Relaxed structures from a DFT study of As on Ga's site at the As core of the 30° Shockley partial in GaAs (F-43m)

They can include metastable forms and reference structures, such as a clean host or a free molecule. Learned potentials proposed many of the starting structures, and made any amorphous part.

The defect in the dipole's cell (As289Ga287, charge +2), relaxed in r2SCAN:
576
Lattice="21.4436 -19.6645 0.9696 20.3312 19.6645 -0.8532 0 0 16.0337" pbc="T T T"
As 12.495 9.412 -0.361
Ga 28.729 10.222 -0.287
As 17.186 6.127 -0.181
As 24.158 6.126 -0.151
Ga 26.467 6.937 -0.206
As 19.488 9.39 -0.163
As 26.431 9.39 -0.21
Ga 14.831 10.219 -0.232
Ga 21.809 10.205 -0.157
As 14.858 12.677 -0.205
Ga 24.118 13.476 -0.151
As 21.924 2.857 -0.069
Ga 17.331 3.682 -0.108
Ga 24.235 3.676 -0.097
Ga 19.524 6.939 -0.15
As 21.808 12.66 -0.122
Ga 17.191 13.489 -0.132
As 24.141 15.932 -0.076
Ga 22.055 0.409 0.046
As 17.255 15.943 -0.046
Ga 19.586 16.778 -0.019
As 12.921 -0.454 0.135
As 15.191 0.409 0.062
Ga 26.867 -2.855 0.238
Ga 13.008 -2.982 0.291
As 29.294 -6.931 0.401
As 31.645 -3.585 0.395
Ga 10.735 -6.316 0.468
Ga 31.623 -6.064 0.494
As 10.758 -3.895 0.473
As 8.396 -7.005 0.595
Ga 6.102 -2.903 0.718
As 6.166 -0.427 0.85
Ga 34.003 -2.808 0.861
Ga 3.916 0.448 0.962
As 41.229 -0.424 1.099
Ga 38.938 0.41 1.161
As 4.22 2.89 1.203
As 34.166 -0.367 1.279
Ga 6.572 3.699 1.266
As 6.631 6.153 1.367
Ga 34.492 3.741 1.506
As 34.528 6.184 1.536
Ga 8.97 6.944 1.557
Ga 11.325 10.26 1.617
As 11.407 2.827 1.683
As 32.193 2.991 1.675
As 13.696 6.127 1.709
Ga 29.913 6.99 1.671
As 29.892 9.431 1.694
As 9.601 -0.623 1.763
As 27.626 6.133 1.79
Ga 16.023 6.952 1.814
As 16.003 9.403 1.785
As 22.966 9.393 1.843
Ga 18.331 10.215 1.84
Ga 25.278 10.203 1.803
As 25.267 12.655 1.834
As 18.454 2.875 1.931
As 25.388 2.857 1.912
Ga 13.709 3.675 1.853
Ga 20.778 3.687 1.926
Ga 27.688 3.678 1.85
As 20.687 6.131 1.865
Ga 23.005 6.943 1.854
As 18.343 12.669 1.874
Ga 20.663 13.488 1.893
As 30.044 -0.409 1.955
Ga 18.628 0.442 2.048
Ga 25.53 0.406 2.011
As 20.714 15.943 1.976
Ga 23.028 16.776 1.957
As 23.225 -0.419 2.052
Ga 11.747 0.44 2.131
As 18.732 -16.791 2.209
Ga 21.041 -15.957 2.176
As 21.051 -3.688 2.196
Ga 16.404 -2.933 2.206
Ga 23.366 -2.87 2.194
As 16.297 -0.418 2.156
As 21.104 -13.501 2.252
Ga 16.498 -12.677 2.313
Ga 23.421 -12.681 2.261
As 16.502 -10.225 2.337
As 23.447 -10.225 2.291
Ga 18.811 -9.415 2.294
Ga 25.77 -9.409 2.332
As 18.793 -6.958 2.28
As 25.767 -6.953 2.307
Ga 21.106 -6.144 2.26
As 14.11 -3.72 2.325
As 28.053 -3.676 2.285
Ga 30.376 -2.821 2.321
Ga 14.154 -6.188 2.357
Ga 28.093 -6.131 2.378
Ga 9.559 -3.014 2.412
Ga 32.173 0.651 2.377
As 30.446 -10.249 2.483
Ga 11.877 -9.454 2.466
As 11.859 -7.006 2.497
As 32.794 -6.932 2.535
Ga 7.237 -6.202 2.614
As 7.255 -3.754 2.668
Ga 7.489 0.426 2.75
Ga 35.137 -6.148 2.757
As 35.194 -3.693 2.843
Ga 37.55 -2.891 2.937
As 2.844 -0.423 2.969
Ga 0.555 0.422 3.033
As 37.794 -0.438 3.147
Ga 35.511 0.363 3.244
As 7.789 2.837 3.258
As 35.619 2.852 3.461
Ga 10.149 3.606 3.617
As 10.158 6.083 3.592
Ga 33.381 6.981 3.561
As 12.497 9.404 3.644
Ga 31.089 3.843 3.69
As 31.053 6.258 3.68
Ga 12.488 6.931 3.699
Ga 28.739 10.218 3.718
As 28.845 2.86 3.843
As 17.195 6.136 3.832
Ga 26.472 6.947 3.8
As 19.494 9.398 3.846
As 26.434 9.398 3.797
Ga 14.828 10.224 3.777
As 14.849 12.683 3.805
As 14.932 2.876 3.866
As 21.925 2.858 3.941
Ga 17.265 3.692 3.913
Ga 24.233 3.675 3.911
As 24.164 6.127 3.856
Ga 19.523 6.948 3.863
Ga 21.814 10.213 3.852
As 21.82 12.669 3.884
Ga 17.183 13.489 3.882
Ga 24.133 13.488 3.856
As 24.183 15.947 3.928
Ga 22.063 0.41 4.038
Ga 28.917 0.38 3.981
As 17.238 15.943 3.974
Ga 19.565 16.775 3.994
As 19.753 -0.418 4.065
As 26.629 -0.421 4.059
Ga 15.003 0.449 4.133
As 22.185 -16.781 4.173
Ga 17.579 -15.968 4.231
Ga 24.509 -15.947 4.184
As 17.58 -3.681 4.226
As 24.532 -3.689 4.223
Ga 19.887 -2.872 4.186
As 12.714 -0.44 4.219
As 17.64 -13.508 4.3
As 24.58 -13.493 4.268
Ga 19.947 -12.686 4.266
Ga 26.908 -12.676 4.331
As 19.964 -10.227 4.296
Ga 22.28 -9.411 4.291
As 15.327 -6.97 4.347
As 22.266 -6.955 4.275
Ga 17.628 -6.15 4.28
Ga 24.587 -6.143 4.296
Ga 12.929 -2.895 4.317
Ga 26.853 -2.864 4.255
As 13.05 -10.246 4.438
As 26.947 -10.217 4.351
Ga 15.349 -9.424 4.354
As 29.297 -6.928 4.409
As 31.662 -3.582 4.399
Ga 29.279 -9.398 4.459
Ga 10.669 -6.153 4.49
Ga 31.63 -6.063 4.5
As 10.632 -3.668 4.503
As 8.383 -6.996 4.604
Ga 6.168 -2.9 4.721
As 6.418 -0.436 4.816
Ga 34.044 -2.845 4.854
Ga 4.087 0.421 4.936
Ga 32.259 0.646 4.861
As 41.16 -0.425 5.126
Ga 38.87 0.413 5.201
As 4.245 2.877 5.201
As 34.383 -0.433 5.275
Ga 6.585 3.688 5.261
As 6.642 6.147 5.362
Ga 34.514 3.747 5.485
As 34.536 6.188 5.544
As 32.231 2.971 5.638
Ga 8.977 6.944 5.556
Ga 11.326 10.26 5.621
As 11.376 2.795 5.713
As 13.676 6.125 5.736
Ga 29.907 7 5.71
As 29.89 9.438 5.714
Ga 13.705 3.67 5.831
Ga 27.677 3.682 5.829
As 27.62 6.137 5.799
Ga 16.01 6.948 5.819
As 16 9.401 5.792
Ga 18.329 10.213 5.847
Ga 25.274 10.196 5.813
As 25.258 12.646 5.849
As 30.244 -0.352 5.95
As 18.444 2.866 5.924
As 25.379 2.857 5.922
Ga 20.76 3.682 5.932
As 20.687 6.129 5.872
Ga 23.003 6.939 5.859
As 22.964 9.389 5.851
As 18.346 12.666 5.879
Ga 20.666 13.488 5.896
Ga 18.596 0.422 6.046
Ga 25.482 0.405 6.046
As 20.72 15.943 5.974
Ga 23.034 16.782 5.95
As 16.306 -0.421 6.056
As 23.184 -0.42 6.074
As 18.718 -16.788 6.221
Ga 21.03 -15.954 6.188
As 21.038 -3.684 6.209
Ga 16.401 -2.877 6.218
Ga 23.353 -2.869 6.205
As 21.099 -13.498 6.263
Ga 16.504 -12.673 6.319
Ga 23.416 -12.673 6.271
As 23.447 -10.217 6.299
Ga 18.809 -9.406 6.303
Ga 25.772 -9.401 6.343
As 18.785 -6.948 6.291
As 25.774 -6.943 6.316
Ga 21.098 -6.14 6.271
As 14.116 -3.715 6.292
As 28.075 -3.656 6.29
Ga 30.404 -2.784 6.32
Ga 11.598 0.401 6.291
As 16.503 -10.221 6.35
Ga 11.876 -9.454 6.442
As 11.863 -7.009 6.438
Ga 14.156 -6.173 6.35
Ga 28.103 -6.116 6.384
As 30.448 -10.25 6.487
As 32.792 -6.932 6.543
Ga 7.227 -6.217 6.633
Ga 9.514 -3.01 6.627
As 7.221 -3.775 6.714
Ga 35.133 -6.146 6.776
As 35.179 -3.689 6.878
As 2.874 -0.415 6.912
Ga 7.34 0.445 6.946
Ga 37.531 -2.879 6.958
Ga 0.582 0.422 6.99
As 37.713 -0.42 7.202
As 9.502 -0.615 7.256
Ga 35.416 0.441 7.334
As 7.748 2.862 7.285
As 35.603 2.898 7.481
Ga 10.127 3.622 7.621
As 10.148 6.096 7.602
Ga 33.374 6.986 7.567
Ga 31.09 3.723 7.675
As 31.072 6.176 7.677
Ga 12.478 6.951 7.705
As 12.494 9.417 7.655
Ga 28.724 10.219 7.729
As 28.816 2.883 7.84
As 17.199 6.142 7.835
Ga 26.463 6.935 7.812
As 26.428 9.386 7.807
Ga 14.831 10.223 7.784
As 14.859 12.679 7.811
Ga 29 0.439 7.913
As 14.948 2.863 7.851
As 21.916 2.855 7.948
Ga 17.261 3.698 7.901
Ga 24.225 3.674 7.921
As 24.155 6.124 7.866
Ga 19.523 6.951 7.867
As 19.492 9.399 7.854
Ga 21.811 10.21 7.86
As 21.808 12.663 7.895
Ga 17.191 13.49 7.885
Ga 24.117 13.477 7.866
As 24.137 15.932 7.941
As 26.693 -0.408 8.035
As 17.256 15.944 7.971
Ga 19.586 16.779 7.998
As 19.72 -0.413 8.084
Ga 15.198 0.427 8.069
Ga 22.027 0.405 8.064
As 22.191 -16.782 8.172
Ga 17.581 -15.962 8.248
Ga 24.515 -15.949 8.18
As 17.56 -3.683 8.232
As 24.538 -3.68 8.228
Ga 19.865 -2.864 8.198
As 12.962 -0.457 8.156
As 17.639 -13.503 8.311
As 24.584 -13.495 8.267
Ga 19.946 -12.68 8.276
Ga 26.914 -12.686 8.33
As 19.965 -10.22 8.304
Ga 22.281 -9.406 8.301
As 22.268 -6.949 8.282
Ga 17.614 -6.142 8.294
Ga 24.59 -6.135 8.303
Ga 12.975 -2.92 8.305
Ga 26.861 -2.855 8.255
As 13.028 -10.227 8.446
As 26.948 -10.224 8.356
Ga 15.336 -9.42 8.362
As 15.311 -6.964 8.354
As 29.294 -6.93 8.417
As 31.646 -3.586 8.411
Ga 29.279 -9.401 8.464
Ga 10.726 -6.313 8.486
Ga 31.625 -6.066 8.51
As 10.752 -3.9 8.491
As 8.391 -7.011 8.611
Ga 6.096 -2.9 8.735
Ga 34.004 -2.808 8.877
As 6.136 -0.424 8.874
Ga 3.897 0.447 8.982
As 41.23 -0.423 9.117
Ga 38.939 0.41 9.178
As 4.213 2.889 9.219
As 34.167 -0.368 9.296
Ga 6.565 3.699 9.277
As 6.629 6.153 9.382
Ga 34.493 3.742 9.522
As 34.528 6.185 9.553
Ga 8.968 6.947 9.565
Ga 11.325 10.26 9.633
As 11.416 2.821 9.687
As 32.193 2.991 9.691
As 13.688 6.145 9.733
Ga 29.912 6.99 9.688
As 29.892 9.43 9.71
As 9.572 -0.621 9.778
Ga 13.723 3.698 9.793
As 27.624 6.132 9.807
Ga 16.018 6.959 9.819
As 16.003 9.409 9.802
Ga 25.275 10.201 9.82
As 18.437 2.865 9.925
As 25.385 2.856 9.928
Ga 20.754 3.681 9.937
Ga 27.685 3.676 9.867
As 20.684 6.129 9.879
Ga 23 6.94 9.87
As 22.965 9.391 9.859
Ga 18.331 10.219 9.855
As 18.344 12.672 9.892
As 25.264 12.652 9.851
Ga 20.664 13.489 9.91
As 30.043 -0.41 9.97
Ga 25.518 0.405 10.029
As 20.714 15.944 9.994
Ga 23.028 16.776 9.975
As 16.279 -0.416 10.137
As 23.21 -0.417 10.07
Ga 11.743 0.411 10.071
Ga 18.576 0.422 10.084
As 18.732 -16.791 10.226
Ga 21.04 -15.956 10.192
As 21.04 -3.682 10.21
Ga 16.398 -2.872 10.233
Ga 23.357 -2.867 10.212
As 21.104 -13.5 10.268
Ga 16.498 -12.675 10.33
Ga 23.422 -12.681 10.277
As 23.447 -10.224 10.306
Ga 18.807 -9.404 10.312
Ga 25.77 -9.409 10.348
As 25.766 -6.953 10.323
As 18.785 -6.944 10.297
Ga 21.099 -6.137 10.278
As 14.112 -3.71 10.319
As 28.052 -3.676 10.301
Ga 30.376 -2.822 10.337
As 16.501 -10.222 10.353
Ga 14.15 -6.17 10.368
Ga 28.092 -6.13 10.394
Ga 9.548 -3.012 10.418
Ga 32.174 0.65 10.391
As 30.445 -10.248 10.498
Ga 11.876 -9.452 10.482
As 11.859 -7.006 10.509
As 32.795 -6.931 10.553
Ga 7.233 -6.204 10.629
As 7.248 -3.758 10.684
Ga 35.138 -6.148 10.774
Ga 7.485 0.419 10.758
As 35.194 -3.692 10.86
Ga 37.551 -2.89 10.955
As 2.838 -0.423 10.994
Ga 0.551 0.422 11.054
As 37.796 -0.438 11.164
Ga 35.512 0.363 11.261
As 7.779 2.834 11.268
As 35.62 2.852 11.477
Ga 10.134 3.614 11.588
As 10.154 6.088 11.605
Ga 33.382 6.981 11.577
Ga 31.089 3.842 11.706
As 31.053 6.258 11.696
Ga 12.483 6.938 11.708
As 12.495 9.409 11.669
Ga 28.738 10.217 11.734
As 14.929 2.877 11.841
As 17.194 6.137 11.84
Ga 26.471 6.946 11.817
As 26.434 9.397 11.814
Ga 14.828 10.225 11.794
As 14.849 12.684 11.824
As 21.922 2.857 11.949
As 28.845 2.859 11.858
Ga 17.263 3.692 11.9
Ga 24.23 3.674 11.926
As 24.163 6.126 11.871
Ga 19.522 6.948 11.874
As 19.494 9.398 11.861
Ga 21.814 10.213 11.867
As 21.821 12.669 11.902
Ga 17.183 13.49 11.899
Ga 24.134 13.487 11.873
As 24.185 15.947 11.947
Ga 28.917 0.379 11.995
As 17.238 15.944 11.992
Ga 19.566 16.776 12.012
As 19.75 -0.418 12.085
As 26.629 -0.421 12.073
Ga 15.001 0.446 12.061
Ga 22.06 0.41 12.067
As 22.183 -16.781 12.19
Ga 17.58 -15.968 12.248
Ga 24.507 -15.947 12.2
As 17.575 -3.673 12.238
As 24.532 -3.69 12.236
Ga 19.886 -2.87 12.208
As 12.714 -0.445 12.193
As 17.64 -13.508 12.316
As 24.58 -13.493 12.285
Ga 19.947 -12.685 12.281
Ga 26.907 -12.676 12.345
As 19.964 -10.227 12.309
Ga 22.28 -9.411 12.307
As 22.265 -6.955 12.288
Ga 17.624 -6.144 12.306
Ga 24.587 -6.143 12.312
Ga 12.928 -2.899 12.302
Ga 26.852 -2.864 12.27
As 26.947 -10.217 12.367
Ga 15.349 -9.423 12.369
As 15.325 -6.969 12.356
As 29.297 -6.928 12.425
As 31.662 -3.582 12.416
As 13.05 -10.246 12.454
Ga 29.279 -9.398 12.474
Ga 10.668 -6.156 12.499
Ga 31.629 -6.063 12.517
As 10.632 -3.671 12.508
As 8.383 -6.997 12.618
Ga 6.171 -2.901 12.737
As 6.426 -0.436 12.834
Ga 34.044 -2.846 12.871
Ga 32.259 0.646 12.876
Ga 4.092 0.42 12.956
As 41.16 -0.425 13.148
Ga 38.87 0.413 13.221
As 4.245 2.877 13.218
As 34.383 -0.434 13.292
Ga 6.585 3.69 13.27
As 6.639 6.147 13.379
Ga 34.514 3.746 13.501
As 34.536 6.188 13.561
Ga 8.973 6.945 13.569
Ga 11.324 10.262 13.641
As 11.35 2.814 13.711
As 32.231 2.97 13.654
Ga 29.907 6.999 13.726
As 29.89 9.437 13.73
Ga 13.673 3.661 13.765
Ga 27.679 3.682 13.845
As 13.68 6.119 13.76
As 27.62 6.137 13.815
Ga 16.015 6.943 13.826
As 15.999 9.397 13.809
Ga 25.276 10.198 13.83
As 18.453 2.871 13.923
As 25.381 2.857 13.936
Ga 20.777 3.684 13.944
As 20.688 6.13 13.885
Ga 23.005 6.94 13.875
As 22.965 9.39 13.867
Ga 18.329 10.21 13.862
As 25.261 12.648 13.866
As 18.346 12.664 13.897
Ga 20.667 13.487 13.913
As 30.245 -0.352 13.964
As 20.722 15.943 13.992
Ga 23.036 16.781 13.967
As 16.304 -0.432 14.053
As 23.198 -0.422 14.09
Ga 18.637 0.441 14.083
Ga 25.492 0.405 14.064
As 18.718 -16.788 14.239
Ga 21.031 -15.955 14.205
As 21.046 -3.689 14.222
Ga 23.361 -2.872 14.223
Ga 11.602 0.426 14.223
As 21.1 -13.499 14.278
Ga 16.504 -12.674 14.336
Ga 23.417 -12.674 14.288
As 23.448 -10.218 14.315
Ga 18.811 -9.413 14.32
As 18.789 -6.955 14.305
As 25.775 -6.944 14.331
Ga 21.103 -6.146 14.289
As 14.109 -3.726 14.289
As 28.077 -3.657 14.306
Ga 16.402 -2.933 14.255
Ga 30.405 -2.784 14.336
As 16.504 -10.222 14.365
Ga 25.773 -9.402 14.359
Ga 14.158 -6.192 14.363
Ga 28.104 -6.117 14.401
As 30.447 -10.249 14.505
Ga 11.877 -9.458 14.457
As 11.861 -7.013 14.45
As 32.791 -6.93 14.563
Ga 7.232 -6.216 14.648
Ga 9.528 -3.017 14.629
As 7.231 -3.771 14.731
Ga 35.132 -6.145 14.794
As 35.178 -3.689 14.896
As 2.881 -0.416 14.932
Ga 37.53 -2.879 14.976
Ga 0.586 0.422 15.011
Ga 7.368 0.447 14.953
As 37.71 -0.42 15.22
As 9.55 -0.618 15.269
As 7.751 2.864 15.3
Ga 35.414 0.441 15.352
As 35.603 2.898 15.498
Ga 10.12 3.63 15.638
As 10.146 6.099 15.62
Ga 33.374 6.984 15.584
Ga 31.091 3.723 15.692
As 31.072 6.176 15.694
Ga 12.476 6.944 15.725
Ga 29.006 0.44 15.93
As 14.957 2.887 15.879
As 28.817 2.883 15.857
As 19.747 -0.423 16.098
As 26.702 -0.408 16.051
As 22.193 -16.782 16.189
Ga 24.518 -15.95 16.198
As 24.545 -3.683 16.244
Ga 19.889 -2.879 16.216
Ga 17.58 -15.963 16.265
As 17.639 -13.504 16.328
As 24.584 -13.496 16.285
Ga 19.947 -12.684 16.293
Ga 26.913 -12.686 16.348
As 19.968 -10.226 16.32
Ga 22.283 -9.41 16.318
As 22.273 -6.953 16.298
Ga 17.623 -6.17 16.311
Ga 24.595 -6.138 16.32
As 17.581 -3.704 16.251
As 26.948 -10.224 16.374
Ga 15.337 -9.427 16.379
As 15.312 -6.969 16.371
As 13.028 -10.228 16.463
Ga 29.279 -9.402 16.483
